Relaxed structures: F-43m CdTe(110) on Fm-3m CdF2(110)

2 cells of CdTe(110) on 3 of CdF2(110), with [001] along [1-1-2]; the film is strained by +0.9% and +0.9% in the plane and −0.7% along its normal. The learned potential PET-MAD placed the film on the substrate, for up to three pairs of terminations. DFT then relaxed up to 6 Å on each side of the interface, with the rest of the substrate held and the rest of the film rigid, and the same atoms of each slab alone.

The interface (50 Cd, 60 F and 20 Te atoms), relaxed in r2SCAN+rVV10:
130
Lattice="3.8031 5.3784 0 -7.6063 5.3784 0 0 0 53.76" pbc="T T F"
F -3.805 3.964 6.649
F -0.002 3.964 6.649
F -3.805 9.342 6.649
F 0.003 1.417 6.655
F -3.8 6.795 6.655
F 0.003 6.795 6.655
Cd -1.9 2.69 6.846
Cd 1.903 2.69 6.846
Cd -1.9 8.069 6.846
Cd -3.804 5.378 8.496
Cd -0.001 5.378 8.496
Cd 3.802 5.378 8.496
F -5.707 4.059 8.632
F -1.903 4.059 8.632
F 1.9 4.059 8.632
F -5.705 6.697 8.628
F -1.901 6.697 8.628
F 1.902 6.697 8.628
F -0.001 1.342 10.477
Cd -1.903 2.689 10.512
Cd 1.901 2.689 10.512
F -3.805 4.034 10.476
F -0.002 4.034 10.476
F -3.804 6.721 10.477
F -0.001 6.721 10.477
Cd -1.903 8.067 10.512
F -3.805 9.412 10.476
Cd 0 0 12.378
F -1.902 1.345 12.378
F -5.705 4.034 12.378
F -1.902 4.034 12.378
F 1.902 4.034 12.378
Cd -3.803 5.378 12.378
Cd 0 5.378 12.378
F -5.705 6.723 12.378
F -1.902 6.723 12.378
F 0 1.345 14.279
Cd -1.902 2.689 14.279
Cd 1.902 2.689 14.279
F -3.803 4.034 14.279
F 0 4.034 14.279
F -3.803 6.723 14.279
F 0 6.723 14.279
Cd -1.902 8.068 14.279
F -3.803 9.412 14.279
Cd 0 0 16.181
F -1.902 1.345 16.181
F -5.705 4.034 16.181
F -1.902 4.034 16.181
F 1.902 4.034 16.181
Cd -3.803 5.378 16.181
Cd 0 5.378 16.181
F -5.705 6.723 16.181
F -1.902 6.723 16.181
F 0 1.345 18.082
Cd -1.902 2.689 18.082
Cd 1.902 2.689 18.082
F -3.803 4.034 18.082
F 0 4.034 18.082
F -3.803 6.723 18.082
F 0 6.723 18.082
Cd -1.902 8.068 18.082
F -3.803 9.412 18.082
Cd -3.78 5.373 19.925
F -1.886 6.72 19.926
Cd -0.02 0.018 19.988
F -1.846 3.996 19.995
F 1.93 4.034 19.971
Cd -0.011 5.368 20.013
F -5.678 6.717 19.957
F 1.857 6.712 20.042
F -1.992 9.425 19.992
F -3.812 3.986 21.702
F 0.108 1.38 21.834
F -3.721 6.737 21.791
Cd -1.895 2.626 21.942
F 0.103 4.045 21.92
F -0.228 6.748 21.948
Cd -5.678 8.078 21.877
Cd -1.975 8.131 21.878
F -3.922 9.459 22.049
F 1.924 6.232 23.377
F -1.993 4.074 23.631
Cd -3.844 5.295 23.576
F -5.59 4.008 23.711
F -5.512 6.797 23.727
Cd -0.209 5.458 23.766
Cd -7.408 5.567 23.803
F -2.256 6.671 24.212
F 0.756 3.842 24.796
Te 0.51 7.453 26.075
Cd -2.229 7.625 26.313
Te -3.608 10.047 26.416
Cd 1.219 4.795 26.711
Te -3.445 6.052 28.417
Cd -2.679 3.329 28.526
Cd -6.253 6.061 28.589
Te 0.157 3.229 28.693
Cd 1.241 4.667 30.829
Te 0.275 7.338 30.828
Cd -2.562 7.357 30.829
Te -3.528 10.027 30.828
Cd -2.562 3.323 33.12
Te 0.275 3.304 33.12
Cd -6.365 6.012 33.12
Te -3.528 5.994 33.12
Cd 1.241 4.667 35.411
Te 0.275 7.338 35.411
Cd -2.562 7.357 35.411
Te -3.528 10.027 35.411
Cd -2.562 3.323 37.703
Te 0.275 3.304 37.702
Cd -6.365 6.012 37.703
Te -3.528 5.994 37.702
Cd 1.241 4.667 39.994
Te 0.275 7.338 39.994
Cd -2.562 7.357 39.994
Te -3.528 10.027 39.994
Cd -2.562 3.323 42.285
Te 0.275 3.304 42.285
Cd -6.365 6.012 42.285
Te -3.528 5.994 42.285
Te 0.255 7.302 44.538
Te -3.549 9.991 44.538
Cd 1.213 4.621 44.647
Cd -2.591 7.31 44.647
Cd -2.283 3.705 46.253
Cd -6.086 6.394 46.253
Te 0.367 3.422 47.041
Te -3.436 6.111 47.041

The strained slab of F-43m CdTe(110) alone (20 Cd and 20 Te atoms), relaxed in r2SCAN+rVV10:
40
Lattice="3.8031 5.3784 0 -7.6063 5.3784 0 0 0 34.56" pbc="T T F"
Te 0.39 7.506 6.796
Te -3.413 10.195 6.796
Cd 1.543 5.1 7.584
Cd -2.26 7.789 7.584
Cd -2.568 3.327 9.19
Cd -6.371 6.016 9.19
Te 0.277 3.318 9.299
Te -3.526 6.008 9.299
Cd 1.263 4.718 11.552
Cd -2.54 7.407 11.552
Te 0.298 7.389 11.551
Te -3.506 10.078 11.551
Cd -2.54 3.373 13.843
Te 0.298 3.355 13.843
Te -3.506 6.044 13.843
Cd -6.343 6.062 13.843
Cd 1.263 4.718 16.134
Cd -2.54 7.407 16.134
Te 0.298 7.389 16.134
Te -3.506 10.078 16.134
Cd -2.54 3.373 18.426
Te 0.298 3.355 18.425
Te -3.506 6.044 18.425
Cd -6.343 6.062 18.426
Cd 1.263 4.718 20.717
Cd -2.54 7.407 20.717
Te 0.298 7.389 20.717
Te -3.506 10.078 20.717
Cd -2.54 3.373 23.009
Te 0.298 3.355 23.008
Te -3.506 6.044 23.008
Cd -6.343 6.062 23.009
Te 0.277 7.352 25.261
Te -3.526 10.041 25.261
Cd 1.235 4.671 25.37
Cd -2.568 7.36 25.37
Cd -2.26 3.755 26.976
Cd -6.063 6.444 26.976
Te 0.39 3.472 27.764
Te -3.413 6.162 27.764
